Relaxed point defects in Cs2SiP2 (Ibam)

Each is one defect in a periodic cell, named by the atoms that it adds and removes. Nearby atoms may have rearranged, and its site needn't be the most stable one. Unless it was free, the lattice is the bulk crystal's, which may come from another functional.

One P vacancy (Cs20P19Si10, charge +3), relaxed in r2SCAN:
49
Lattice="-3.7734 7.1503 9.2926 3.7734 7.1503 -9.2926 -11.3202 7.1503 -3.0975" pbc="T T T"
Si -7.734 14.058 -10.519
P -8.687 15.549 -9.3
P -6.407 12.993 -9.236
Si -7.506 14.335 -7.685
Cs -8.663 9.295 -6.255
P -4.916 8.386 -6.208
Cs -1.331 9.307 -6.167
Cs -5.019 12.158 -6.21
P -8.653 13.088 -6.216
P -6.364 15.565 -6.223
Si -7.498 14.329 -4.661
Si -3.798 7.16 -4.642
Cs -2.661 12.06 -3.182
P -4.973 5.978 -3.079
P -2.639 8.365 -3.08
Cs 1.184 9.211 -3.065
Cs -6.125 9.38 -3.092
Cs -10.098 12.374 -3.14
P -6.375 13.094 -3.131
P -8.631 15.553 -3.125
Cs -5.06 16.499 -3.112
Cs -8.689 19.228 -3.098
Cs -1.408 5.028 -3.032
Si -7.503 14.309 -1.563
Si -3.802 7.166 -1.528
Cs -12.526 12.196 -0.058
Cs -10.005 16.376 -0.058
Cs -2.674 2.032 0.011
Cs -6.23 4.997 0.037
P -2.663 5.926 0.026
P -4.915 8.405 0.035
Cs -8.732 9.315 0.013
Cs -1.285 9.306 0.003
Cs -5.066 12.175 0.016
P -8.649 13.064 -0.035
P -0.843 13.126 -0.011
P -6.386 15.525 -0.001
Si -7.541 14.299 1.544
Si -3.771 7.179 1.56
P -4.903 5.967 3.144
P -2.579 8.406 3.098
Cs -6.325 9.281 3.097
Cs -10.005 12.174 3.066
P -6.427 13.075 3.113
Cs -2.756 12.09 3.243
Si -3.719 7.201 4.585
P -2.61 5.854 6.128
P -4.872 8.431 6.211
Si -3.924 6.93 7.422

One P vacancy (Cs20P19Si10, charge +1), relaxed in r2SCAN:
49
Lattice="-3.7734 7.1503 9.2926 3.7734 7.1503 -9.2926 -11.3202 7.1503 -3.0975" pbc="T T T"
Si -7.626 14.18 -11.055
P -6.386 13.085 -9.473
P -8.601 15.569 -9.504
Si -7.505 14.338 -7.909
Cs -5.024 12.2 -6.28
P -8.641 13.108 -6.331
P -6.385 15.546 -6.321
P -4.912 8.374 -6.195
Cs -1.314 9.282 -6.174
Cs -8.755 9.288 -6.129
Si -7.52 14.317 -4.753
Si -3.783 7.138 -4.633
Cs 1.265 9.282 -3.183
Cs -10.111 12.3 -3.159
P -6.424 13.072 -3.178
P -8.659 15.532 -3.184
Cs -1.311 5.013 -3.092
P -4.931 5.937 -3.057
P -2.634 8.348 -3.065
Cs -6.093 9.358 -3.075
Cs -2.553 12.163 -3.126
Cs -5.051 16.425 -3.145
Cs -8.72 19.23 -3.084
Si -7.546 14.301 -1.605
Si -3.769 7.135 -1.488
Cs -8.751 9.276 -0.063
P -8.691 13.077 -0.052
Cs -2.695 2.095 0.008
Cs -1.255 9.248 0.024
Cs -5.1 12.144 -0.003
P -1.374 12.926 0.002
P -6.429 15.524 -0.033
Cs -10.048 16.434 -0.03
Cs -6.24 5.017 0.057
P -2.638 5.911 0.08
P -4.894 8.362 0.081
Cs -12.568 12.192 0.079
Si -7.562 14.295 1.527
Si -3.749 7.156 1.652
Cs -10.031 12.172 3.09
Cs -2.582 12.183 3.123
P -6.437 13.065 3.093
P -4.86 5.95 3.243
P -2.612 8.394 3.216
Cs -6.256 9.277 3.174
Si -3.724 7.188 4.812
P -2.604 5.942 6.385
P -4.824 8.418 6.412
Si -3.851 7.03 7.964

One P vacancy (Cs20P19Si10, charge -1), relaxed in r2SCAN:
49
Lattice="-3.7734 7.1503 9.2926 3.7734 7.1503 -9.2926 -11.3202 7.1503 -3.0975" pbc="T T T"
Si -7.375 14.427 -10.731
P -6.472 12.972 -9.109
P -8.758 15.473 -9.138
Si -7.605 14.243 -7.632
Cs -8.854 9.244 -6.336
P -4.927 8.37 -6.2
Cs -1.199 9.258 -6.19
Cs -4.993 12.187 -6.114
P -8.748 13.041 -6.056
P -6.442 15.494 -6.1
Cs -10.034 16.459 -6.113
Si -3.782 7.141 -4.669
Si -7.577 14.28 -4.562
Cs -1.224 5.017 -3.152
P -4.932 5.917 -3.14
P -2.64 8.372 -3.134
Cs -6.255 9.328 -3.13
Cs -4.99 16.394 -3.057
Cs -10.083 12.163 -3.035
Cs -2.414 12.212 -3.041
P -6.433 13.047 -3.025
P -8.686 15.543 -3.024
Si -3.781 7.135 -1.604
Si -7.555 14.295 -1.497
Cs -6.332 4.97 -0.064
P -2.638 5.905 -0.074
P -4.936 8.364 -0.079
Cs -2.305 2.074 0.001
Cs -1.289 9.324 -0.023
Cs -4.994 12.197 0.027
P -8.697 13.054 0.033
P -0.956 13.219 -0.006
P -6.4 15.51 0.036
Cs -10.042 16.449 -0.017
Cs -8.846 9.193 0.119
Si -3.812 7.117 1.461
Si -7.556 14.288 1.565
P -4.983 5.895 2.965
P -2.675 8.339 2.993
Cs -2.414 12.189 3.032
Cs -1.323 4.983 3.059
Cs -6.272 9.284 3.062
Cs -10.122 12.149 3.091
P -6.42 13.054 3.093
Si -3.838 7.108 4.536
P -2.704 5.848 6.023
P -4.972 8.35 6.049
Cs -12.65 12.481 6.198
Si -3.601 7.291 7.641

One P vacancy (Cs20P19Si10, charge +2, atomic moments summing to 0.4 μB), relaxed in r2SCAN:
49
Lattice="-3.7734 7.1503 9.2926 3.7734 7.1503 -9.2926 -11.3202 7.1503 -3.0975" pbc="T T T"
Si -7.786 14.004 -10.546
P -8.694 15.526 -9.308
P -6.397 13.005 -9.249
Si -7.505 14.336 -7.7
P -4.912 8.376 -6.219
Cs -8.703 9.279 -6.241
Cs -1.323 9.3 -6.185
Cs -4.969 12.163 -6.161
P -8.661 13.09 -6.236
P -6.366 15.564 -6.228
Si -3.789 7.153 -4.653
Si -7.514 14.321 -4.675
Cs -1.371 5.028 -3.054
P -4.96 5.961 -3.093
P -2.648 8.373 -3.09
Cs 1.194 9.259 -3.079
Cs -6.122 9.365 -3.112
Cs -2.509 12.17 -3.101
Cs -10.076 12.282 -3.15
P -6.396 13.079 -3.141
P -8.662 15.536 -3.137
Cs -5.047 16.472 -3.112
Cs -8.755 19.274 -3.132
Si -7.524 14.301 -1.579
Si -3.796 7.156 -1.536
Cs -2.617 2.079 -0.024
Cs -6.241 4.99 0.012
P -2.652 5.923 0.018
P -4.923 8.383 0.025
Cs -8.747 9.287 -0.025
Cs -1.288 9.283 0.009
Cs -12.56 12.202 -0.011
Cs -5.051 12.183 -0.01
P -8.66 13.054 -0.045
P -0.985 13.139 -0.014
P -6.402 15.519 -0.02
Cs -10.041 16.374 -0.04
Si -7.543 14.29 1.529
Si -3.775 7.16 1.566
P -4.908 5.947 3.135
P -2.599 8.378 3.106
Cs -6.309 9.277 3.1
Cs -10.033 12.183 3.07
P -6.422 13.07 3.095
Cs -2.757 12.024 3.231
Si -3.745 7.181 4.638
P -2.62 5.896 6.175
P -4.885 8.425 6.206
Si -3.709 7.174 7.631

One P vacancy (Cs20P19Si10, charge -2, atomic moments summing to 0.2 μB), relaxed in r2SCAN:
49
Lattice="-3.7734 7.1503 9.2926 3.7734 7.1503 -9.2926 -11.3202 7.1503 -3.0975" pbc="T T T"
Si -7.502 14.339 -10.749
P -6.514 12.948 -9.119
P -8.836 15.422 -9.131
Si -7.619 14.249 -7.638
P -4.865 8.398 -6.194
Cs -8.957 9.184 -6.189
Cs -1.153 9.272 -6.179
P -6.427 15.53 -6.151
Cs -5.033 12.195 -6.148
Cs -10.048 16.439 -6.069
P -8.717 13.061 -6.029
Si -3.735 7.143 -4.663
Si -7.532 14.342 -4.564
Cs -1.195 4.992 -3.125
P -4.91 5.928 -3.149
P -2.554 8.317 -3.114
Cs -6.047 9.497 -3.132
Cs -2.502 12.131 -3.08
Cs -4.933 16.448 -3.064
Cs -10.057 12.302 -3.011
P -6.337 13.159 -3.033
P -8.614 15.625 -3.015
Si -3.762 7.119 -1.598
Si -7.488 14.365 -1.501
Cs -6.361 4.983 -0.102
P -2.658 5.867 -0.067
P -4.911 8.373 -0.079
Cs -2.195 2.075 -0.006
Cs -8.911 9.184 -0.039
Cs -1.282 9.303 0.013
Cs -4.966 12.223 0.032
P -8.634 13.097 0.029
P -1.105 13.079 -0.001
P -6.344 15.557 0.048
Cs -10.088 16.433 0.016
Si -3.823 7.098 1.462
Si -7.5 14.319 1.567
P -5.032 5.874 2.936
P -2.687 8.292 3.031
Cs -6.322 9.262 2.997
Cs -1.337 4.954 3.065
Cs -2.432 12.115 3.104
Cs -10.095 12.177 3.08
P -6.379 13.059 3.096
Si -3.891 7.051 4.532
P -2.792 5.748 6.008
P -5.068 8.26 6.031
Cs -12.649 12.707 6.187
Si -3.739 7.152 7.637

One Si vacancy (Cs20P20Si9, charge -4), loosely relaxed in r2SCAN:
49
Lattice="-3.7734 7.1503 9.2926 3.7734 7.1503 -9.2926 -11.3202 7.1503 -3.0975" pbc="T T T"
P -6.318 12.914 -8.801
P -8.796 15.802 -8.758
Si -7.544 14.36 -7.556
Cs -8.863 9.507 -6.568
Cs 1.689 5.379 -6.478
P -4.909 8.312 -6.154
Cs -1.086 9.156 -6.117
P -8.772 13.212 -5.96
Cs -5.13 12.106 -5.919
P -6.321 15.526 -5.941
Cs -10.003 16.657 -5.82
Si -3.773 7.063 -4.646
Si -7.536 14.347 -4.464
P -10.069 8.649 -3.631
Cs -2.41 12.096 -3.369
Cs -1.09 4.959 -3.158
Cs -6.466 9.154 -3.174
P -4.911 5.822 -3.129
P -2.63 8.305 -3.139
Cs -10.022 12.164 -3.018
P -6.446 13.033 -2.923
P -8.619 15.592 -2.878
Cs -4.873 16.351 -2.878
Cs -9.237 19.675 -2.81
Si -3.779 7.075 -1.628
Si -7.538 14.276 -1.394
P -1.239 12.911 -0.497
Cs -9.233 9.058 -0.258
P -2.628 5.872 -0.1
P -4.95 8.323 -0.148
Cs -6.438 4.986 -0.013
Cs -1.344 9.33 -0.044
Cs -4.883 12.138 0.008
Cs -9.97 16.486 0.045
P -8.703 13.027 0.103
P -6.366 15.465 0.148
Cs -2.078 1.904 0.251
Si -3.787 7.128 1.396
Si -7.542 14.222 1.629
P -4.88 5.885 2.925
P -2.707 8.444 2.881
Cs -6.454 9.198 2.878
Cs -1.299 5.025 3.02
P -6.412 12.966 3.131
Cs -10.231 12.107 3.157
Si -3.787 7.197 4.466
P -5.005 8.373 5.943
P -2.556 6.058 5.963
Si -3.779 7.208 7.56

One Si vacancy (Cs20P20Si9, charge -3, atomic moments summing to 0.5 μB), loosely relaxed in r2SCAN:
49
Lattice="-3.7734 7.1503 9.2926 3.7734 7.1503 -9.2926 -11.3202 7.1503 -3.0975" pbc="T T T"
P -6.384 12.938 -8.852
P -8.749 15.776 -8.826
Si -7.559 14.365 -7.552
Cs -8.878 9.504 -6.522
Cs 1.576 5.36 -6.438
P -4.902 8.323 -6.165
Cs -1.109 9.171 -6.112
Cs -5.076 12.13 -5.992
P -8.782 13.208 -5.982
P -6.316 15.513 -5.971
Cs -9.99 16.65 -5.87
Si -3.773 7.075 -4.645
Si -7.532 14.337 -4.485
P -10.115 8.617 -3.562
Cs -2.468 12.122 -3.303
Cs -6.438 9.168 -3.18
Cs -1.128 4.961 -3.142
P -4.916 5.833 -3.128
P -2.637 8.315 -3.125
Cs -10.041 12.179 -3.023
P -6.43 13.029 -2.957
P -8.607 15.59 -2.905
Cs -4.896 16.364 -2.911
Cs -9.123 19.656 -2.85
Si -3.789 7.08 -1.615
Si -7.523 14.273 -1.417
P -1.166 12.938 -0.44
Cs -9.151 9.079 -0.227
P -2.646 5.869 -0.082
P -4.967 8.316 -0.127
Cs -6.389 4.962 -0.008
Cs -1.325 9.296 -0.031
Cs -4.932 12.114 0.007
Cs -9.995 16.452 0.037
P -8.681 13.023 0.085
P -6.351 15.459 0.127
Cs -2.167 1.929 0.226
Si -3.801 7.126 1.418
Si -7.533 14.229 1.618
P -2.716 8.443 2.907
Cs -6.43 9.211 2.911
Cs -1.279 5.038 3.024
P -4.896 5.884 2.957
Cs -10.196 12.109 3.141
P -6.408 12.979 3.13
Si -3.792 7.187 4.485
P -2.546 6.052 5.981
P -5.008 8.361 5.973
Si -3.761 7.211 7.552

One interstitial P atom (Cs20P21Si10, charge +1), loosely relaxed in r2SCAN:
51
Lattice="-3.7734 7.1503 9.2926 3.7734 7.1503 -9.2926 -11.3202 7.1503 -3.0975" pbc="T T T"
Si -7.489 14.302 -10.843
P -6.405 12.959 -9.342
P -8.727 15.395 -9.128
Si -7.551 13.981 -7.74
P -6.373 15.392 -6.352
P -4.872 8.415 -6.233
Cs -8.796 9.225 -6.184
Cs -1.284 9.384 -6.192
Cs -4.937 12.095 -6.191
P -8.7 12.963 -6.138
Si -3.759 7.192 -4.658
Si -7.61 14.3 -4.636
Cs -6.196 9.36 -3.197
P -6.359 13.167 -3.157
Cs -8.771 19.327 -3.207
Cs -1.281 5.067 -3.05
P -4.904 5.969 -3.107
P -10.177 8.411 -3.07
P -2.677 8.445 -3.096
Cs -2.542 12.245 -3.065
P -8.69 15.566 -3.12
Cs -5.022 16.511 -3.115
Cs -10.105 12.173 -2.98
Cs 0.939 9.14 -2.936
Si -7.501 14.364 -1.57
Si -3.778 7.196 -1.544
Cs -8.485 9.133 -0.159
Cs -2.531 2.21 0.025
Cs -6.272 5.064 -0.039
P -2.655 5.965 0.019
P -4.876 8.447 0.007
Cs -5.018 12.243 -0.022
P -8.577 13.09 -0.032
P -6.373 15.606 -0.034
Cs -10.08 16.376 -0.004
Cs -1.357 9.36 0.105
P -1.201 13.173 0.07
Si -7.483 14.351 1.52
Si -3.799 7.192 1.569
P -11.322 9.558 1.551
Cs -1.367 5.106 3.127
P -4.989 6.002 3.111
P -2.679 8.407 3.145
Cs -6.269 9.382 3.103
Cs -2.614 12.095 3.099
Cs -9.957 12.263 3.079
P -6.341 13.153 3.093
Si -3.848 7.197 4.685
P -2.759 5.931 6.236
P -4.952 8.459 6.237
Si -3.828 7.213 7.774

One interstitial P atom (Cs20P21Si10, charge -1), relaxed in r2SCAN:
51
Lattice="-3.7734 7.1503 9.2926 3.7734 7.1503 -9.2926 -11.3202 7.1503 -3.0975" pbc="T T T"
Si -7.861 14.413 -10.593
P -6.603 13.104 -9.21
Si -7.773 14.258 -7.641
P -4.9 8.415 -6.211
Cs -1.323 9.309 -6.164
Cs -5.087 12.238 -6.168
P -6.589 15.582 -6.186
P -8.719 12.992 -6.044
P 2.037 8.067 -5.936
Si -3.806 7.159 -4.656
Si -7.588 14.311 -4.591
P -9.604 8.407 -3.637
Cs -5.125 16.536 -3.195
Cs -1.207 5.07 -3.059
P -4.975 5.947 -3.133
P -2.667 8.375 -3.097
Cs -6.283 9.386 -3.124
Cs -10.021 12.17 -3.081
Cs -2.474 12.209 -3.086
P -6.326 13.178 -3.066
Cs 1.153 9.283 -2.961
P -8.706 15.534 -3.039
Cs -8.93 19.33 -3.032
P -10.894 9.172 -2.071
Si -3.825 7.139 -1.581
Si -7.528 14.321 -1.512
Cs -2.778 2.032 -0.183
P -2.732 5.838 -0.071
Cs -10 16.434 -0.066
Cs -6.357 5.046 -0.034
P -4.897 8.394 -0.013
Cs -1.305 9.23 -0.002
Cs -5.022 12.226 0.002
P -8.629 13.044 0.016
P -1.045 13.224 -0.024
P -6.43 15.575 0.024
Cs -8.577 9.079 0.234
Si -3.8 7.078 1.492
Si -7.547 14.308 1.558
Cs -12.439 16.505 2.715
Cs -1.299 4.689 2.96
P -4.994 5.923 3.049
P -2.546 8.199 2.997
Cs -6.19 9.301 3.134
Cs -2.594 11.929 3.085
Cs -10.206 12.302 3.052
P -6.453 13.056 3.109
Si -3.751 7.087 4.576
P -2.647 5.836 6.104
P -4.846 8.391 6.099
Si -3.611 7.22 7.638

One interstitial P atom (Cs20P21Si10, charge -3), loosely relaxed in r2SCAN:
51
Lattice="-3.7734 7.1503 9.2926 3.7734 7.1503 -9.2926 -11.3202 7.1503 -3.0975" pbc="T T T"
Si -7.554 14.177 -10.909
P -6.374 12.934 -9.401
P -8.746 15.383 -9.355
Si -7.606 14.087 -7.851
Cs -4.997 12.094 -6.342
P -4.512 8.663 -6.152
Cs -8.919 9.291 -6.205
Cs -1.021 9.34 -6.166
P -8.662 12.858 -6.237
P -6.364 15.205 -6.236
Cs -9.795 16.404 -6.181
Si -3.531 7.272 -4.631
Si -7.595 14.084 -4.598
Cs -8.782 19.084 -3.331
P -10.165 8.263 -3.154
Cs -2.579 12.165 -3.183
Cs -5.145 16.525 -3.157
Cs -1.176 5.047 -3.097
P -4.746 6.03 -3.134
P -6.341 12.954 -3.062
P -8.741 15.428 -3.1
P -2.44 8.445 -3.02
Cs -6.226 9.296 -3.035
Cs -10.072 12.164 -2.966
Si -3.644 7.208 -1.535
Si -7.478 14.279 -1.546
Cs -2.524 2.092 -0.062
Cs -6.252 5.117 -0.078
P -1.196 13.027 -0.093
P -6.293 15.555 -0.05
P -2.554 5.927 0.038
P -4.812 8.445 0.001
Cs -1.085 9.242 0.021
Cs -8.946 9.327 -0.014
Cs -4.988 12.154 -0.029
Cs -12.576 11.999 0.131
P -8.552 13.111 0.088
Cs -9.93 16.419 0.082
Si -3.725 7.192 1.546
Si -7.346 14.368 1.584
P -4.965 5.989 3.022
Cs -2.582 12.085 3.025
P -2.572 8.349 3.118
Cs -6.538 9.399 3.075
P -10.232 10.167 3.062
Cs -10.418 13.241 3.112
P -6.144 13.174 3.119
Si -3.833 7.169 4.602
P -2.766 5.871 6.137
P -4.944 8.431 6.149
Si -3.831 7.119 7.682

One interstitial P atom (Cs20P21Si10, charge -2, atomic moments summing to 0.3 μB), loosely relaxed in r2SCAN:
51
Lattice="-3.7734 7.1503 9.2926 3.7734 7.1503 -9.2926 -11.3202 7.1503 -3.0975" pbc="T T T"
Si -7.55 14.177 -10.907
P -6.393 12.93 -9.399
P -8.72 15.373 -9.348
Si -7.597 14.084 -7.84
Cs -4.981 12.113 -6.296
P -4.504 8.65 -6.166
Cs -8.923 9.294 -6.192
Cs -1.016 9.347 -6.158
P -8.672 12.869 -6.224
P -6.353 15.21 -6.232
Cs -9.794 16.405 -6.202
Si -3.543 7.264 -4.634
Si -7.592 14.093 -4.602
Cs -8.765 19.095 -3.307
Cs -2.577 12.168 -3.179
Cs -5.131 16.522 -3.169
Cs -1.178 5.057 -3.082
P -4.755 6.024 -3.138
P -10.164 8.263 -3.146
Cs -6.231 9.281 -3.056
P -6.366 12.954 -3.065
P -8.721 15.421 -3.103
P -2.454 8.449 -3.033
Cs -10.061 12.144 -2.971
Si -3.653 7.212 -1.544
Si -7.477 14.282 -1.543
Cs -2.528 2.084 -0.072
Cs -6.248 5.109 -0.088
P -1.193 13.026 -0.078
P -6.291 15.567 -0.058
P -2.578 5.929 0.026
P -4.809 8.445 -0.004
Cs -8.935 9.332 -0.011
Cs -1.098 9.25 0.016
Cs -4.995 12.163 -0.012
Cs -12.56 12.005 0.136
P -8.562 13.125 0.09
Cs -9.954 16.407 0.053
Si -3.728 7.186 1.544
Si -7.345 14.382 1.571
P -4.967 5.997 3.032
Cs -2.571 12.071 3.027
P -2.561 8.334 3.115
Cs -6.533 9.393 3.06
P -10.234 10.168 3.055
Cs -10.428 13.237 3.112
P -6.17 13.18 3.115
Si -3.826 7.169 4.604
P -2.771 5.87 6.138
P -4.935 8.422 6.154
Si -3.829 7.116 7.689

One interstitial Cs atom (Cs21P20Si10, charge +1), relaxed in r2SCAN:
51
Lattice="-3.7734 7.1503 9.2926 3.7734 7.1503 -9.2926 -11.3202 7.1503 -3.0975" pbc="T T T"
Si -7.609 14.28 -10.85
P -6.414 13.123 -9.309
P -8.764 15.468 -9.291
Si -7.584 14.296 -7.745
P -4.819 8.403 -6.218
Cs -1.293 9.289 -6.151
Cs -5.064 12.178 -6.193
P -8.756 13.127 -6.181
P -6.402 15.472 -6.203
Cs -10.078 16.418 -6.128
Cs -9.39 9.694 -6.044
Si -3.741 7.167 -4.634
Si -7.551 14.282 -4.644
Cs -6.374 9.253 -3.183
P -4.913 5.936 -3.114
P -10.309 8.396 -3.119
P -2.641 8.392 -3.07
Cs -2.606 12.105 -3.105
P -6.44 13.006 -3.12
P -8.623 15.539 -3.076
Cs -5.009 16.327 -3.09
Cs -1.337 5.028 -3.046
Cs -10.172 12.298 -2.989
Si -3.815 7.18 -1.553
Si -7.49 14.257 -1.554
Cs -9.476 16.876 -0.161
Cs -8.858 9.265 -0.067
Cs -2.606 2.023 -0.013
Cs -6.275 5.03 -0.048
P -2.714 5.942 0.014
P -4.998 8.39 -0.042
Cs -5 12.094 0.001
P -8.577 13.018 0.02
P -1.163 13.007 0.006
P -6.29 15.443 -0.011
Cs -1.249 9.254 0.075
Si -3.895 7.177 1.527
Cs -11.361 14.347 1.478
Si -7.458 14.277 1.556
Cs -1.848 4.598 2.956
P -5.082 5.966 3.065
P -2.832 8.432 3.098
Cs -6.343 9.299 3.053
Cs -2.555 12.181 3.094
P -6.321 13.101 3.134
Cs -9.606 11.772 3.228
Si -3.933 7.151 4.631
Cs -12.535 12.316 6.074
P -2.778 5.904 6.155
P -5.082 8.319 6.207
Si -3.885 7.121 7.74

One interstitial Si atom (Cs20P20Si11, charge +2), relaxed in r2SCAN:
51
Lattice="-3.7734 7.1503 9.2926 3.7734 7.1503 -9.2926 -11.3202 7.1503 -3.0975" pbc="T T T"
Si -7.519 14.229 -10.865
Cs 1.119 9.088 -9.351
P -6.353 13.077 -9.301
Si -7.539 14.297 -7.773
P 2.527 8.184 -6.262
P -4.86 8.408 -6.164
Cs -1.242 9.213 -6.16
Cs -5.07 12.167 -6.192
P -8.75 13.22 -6.2
P -6.383 15.546 -6.248
Cs -9.979 16.535 -6.216
Cs -8.908 9.808 -5.812
Si -7.526 14.371 -4.661
Si -3.749 7.157 -4.627
Cs -1.239 5.034 -3.144
P -4.898 5.959 -3.058
P -2.602 8.389 -3.08
Cs -2.592 12.162 -3.105
Cs -10.096 12.394 -3.071
P -6.414 13.103 -3.116
P -8.61 15.62 -3.097
Cs -5.066 16.509 -3.142
Cs -8.686 19.371 -3.084
P -10.225 8.465 -3.044
Cs -6.25 9.265 -3.026
Si -7.517 14.342 -1.551
Si -3.731 7.168 -1.539
P -2.642 5.813 -0.053
P -0.971 12.983 -0.121
Cs -6.316 5.001 0.014
Cs -1.12 9.211 -0.019
Cs -8.822 9.327 0.008
Cs -5.055 12.173 -0.001
P -8.651 13.088 -0.016
P -6.383 15.53 0.022
Cs -9.954 16.503 0.046
P -4.762 8.403 0.098
Si -3.712 7.003 1.505
Si -12.307 14.3 1.522
Si -7.535 14.304 1.558
Cs -1.374 4.436 2.756
P -13.734 13.232 3.002
P -4.853 5.878 3.112
Cs -6.348 9.247 3.077
Cs -2.459 12.058 3.053
Cs -9.986 12.158 3.078
P -6.422 13.054 3.103
P -2.443 8.215 3.182
Si -3.813 7.133 4.644
P -4.873 8.372 6.172
Si -3.708 7.261 7.772

One interstitial Si atom (Cs20P20Si11, charge +1, atomic moments summing to 0.4 μB), relaxed in r2SCAN:
51
Lattice="-3.7734 7.1503 9.2926 3.7734 7.1503 -9.2926 -11.3202 7.1503 -3.0975" pbc="T T T"
Si -7.523 14.246 -10.856
Cs 1.145 9.099 -9.352
P -6.362 13.075 -9.296
Si -7.545 14.293 -7.762
P 2.53 8.193 -6.242
P -4.817 8.431 -6.172
Cs -1.247 9.208 -6.166
Cs -5.061 12.172 -6.196
P -8.74 13.2 -6.186
P -6.388 15.551 -6.246
Cs -9.977 16.505 -6.21
Cs -8.907 9.786 -5.808
Si -7.517 14.362 -4.656
Si -3.738 7.164 -4.637
Cs -1.245 5.041 -3.138
P -4.899 5.961 -3.078
P -2.587 8.377 -3.074
Cs -2.568 12.162 -3.101
Cs -10.077 12.389 -3.053
P -6.385 13.103 -3.125
P -8.603 15.61 -3.09
Cs -5.064 16.504 -3.147
Cs -8.702 19.377 -3.076
P -10.213 8.459 -3.038
Cs -6.229 9.269 -3.045
Si -7.489 14.334 -1.55
Si -3.726 7.149 -1.544
P -0.984 12.998 -0.102
Cs -6.291 5.009 0.007
P -2.625 5.822 -0.048
Cs -1.137 9.201 -0.02
Cs -8.833 9.325 0.011
Cs -5.043 12.194 0.002
P -8.601 13.076 -0.018
P -6.362 15.546 0.01
P -4.776 8.384 0.08
Cs -9.978 16.443 0.06
Si -3.7 7.022 1.523
Si -12.408 14.299 1.516
Si -7.509 14.314 1.555
Cs -1.393 4.452 2.743
P -4.869 5.868 3.105
Cs -6.335 9.24 3.066
Cs -2.448 12.068 3.068
Cs -10.004 12.222 3.05
P -6.407 13.049 3.105
P -2.532 8.286 3.16
Si -3.836 7.132 4.641
P -2.496 6.014 6.115
P -4.881 8.382 6.178
Si -3.697 7.245 7.76

P in place of one Cs atom (Cs19P21Si10, charge -2), loosely relaxed in r2SCAN:
50
Lattice="-3.7734 7.1503 9.2926 3.7734 7.1503 -9.2926 -11.3202 7.1503 -3.0975" pbc="T T T"
Si -7.601 14.196 -10.814
P -6.419 13.033 -9.274
P -8.715 15.469 -9.3
Si -7.517 14.315 -7.725
P -4.872 8.497 -6.188
Cs -8.933 9.328 -6.204
Cs -1.193 9.363 -6.23
Cs -5.054 12.229 -6.169
P -8.595 13.072 -6.181
P -6.423 15.601 -6.186
Cs -10.041 16.421 -6.215
Si -3.793 7.24 -4.622
Si -7.532 14.323 -4.616
P -5.08 6.093 -3.14
P -10.177 8.241 -3.126
P -2.636 8.397 -3.056
Cs -6.582 9.496 -3.118
P -10.194 10.37 -3.132
Cs -2.594 12.117 -3.119
P -6.261 13.235 -3.075
P -8.728 15.502 -3.083
Cs -8.818 19.26 -3.15
Cs -5.005 16.564 -3.044
Cs -0.813 5.111 -2.551
Si -3.912 7.238 -1.565
Si -7.519 14.345 -1.542
Cs -12.057 12.233 -0.63
Cs -2.289 2.206 -0.021
Cs -6.414 5.123 -0.04
P -2.931 5.895 -0.035
P -4.982 8.518 0.002
Cs -1.271 9.144 0.017
Cs -8.893 9.388 -0.019
Cs -4.991 12.314 0.031
P -1.115 12.923 0.003
P -8.558 13.114 0.049
P -6.408 15.648 0.002
Cs -10.088 16.405 0.021
Si -3.914 7.174 1.528
Si -7.49 14.4 1.577
Cs -10.121 12.326 3.022
P -5.085 5.978 3.07
P -2.666 8.297 3.072
Cs -6.328 9.375 3.123
Cs -2.587 12.147 3.194
P -6.391 13.162 3.163
Si -3.827 7.082 4.605
P -2.701 5.818 6.111
P -4.96 8.301 6.177
Si -3.84 7.018 7.676

P in place of one Cs atom (Cs19P21Si10, charge -1, atomic moments summing to 0.4 μB), relaxed in r2SCAN:
50
Lattice="-3.7734 7.1503 9.2926 3.7734 7.1503 -9.2926 -11.3202 7.1503 -3.0975" pbc="T T T"
Si -7.595 14.217 -10.765
P -6.405 13.056 -9.267
P -8.713 15.493 -9.297
Si -7.53 14.322 -7.713
P -4.872 8.477 -6.188
Cs -1.234 9.345 -6.201
Cs -8.892 9.352 -6.24
Cs -5.059 12.24 -6.17
P -8.63 13.085 -6.185
P -6.428 15.591 -6.182
Cs -10.036 16.432 -6.203
Si -3.787 7.219 -4.626
Si -7.551 14.318 -4.615
P -5.047 6.052 -3.131
P -10.251 8.293 -3.123
P -2.656 8.407 -3.057
Cs -6.425 9.44 -3.117
P -10.244 10.366 -3.131
Cs -2.589 12.137 -3.13
P -6.309 13.187 -3.081
P -8.711 15.527 -3.079
Cs -5.053 16.529 -3.076
Cs -8.817 19.273 -3.139
Cs -0.915 5.15 -2.668
Si -3.893 7.217 -1.56
Si -7.529 14.333 -1.541
Cs -12.158 12.264 -0.499
Cs -2.441 2.185 -0.028
Cs -6.381 5.098 -0.021
P -2.883 5.894 -0.028
P -4.983 8.484 0.002
Cs -1.254 9.147 0.01
Cs -8.87 9.401 0.018
Cs -5.017 12.282 0.025
P -1.068 12.997 -0.009
P -8.587 13.114 0.045
P -6.388 15.614 0.002
Cs -10.049 16.406 0.017
Si -3.891 7.17 1.527
Si -7.493 14.379 1.574
Cs -10.076 12.293 3.036
P -5.038 5.963 3.077
P -2.66 8.327 3.064
Cs -6.318 9.355 3.118
Cs -2.585 12.153 3.18
P -6.385 13.145 3.159
Si -3.803 7.102 4.592
P -2.651 5.855 6.107
P -4.943 8.322 6.168
Si -3.82 7.042 7.622
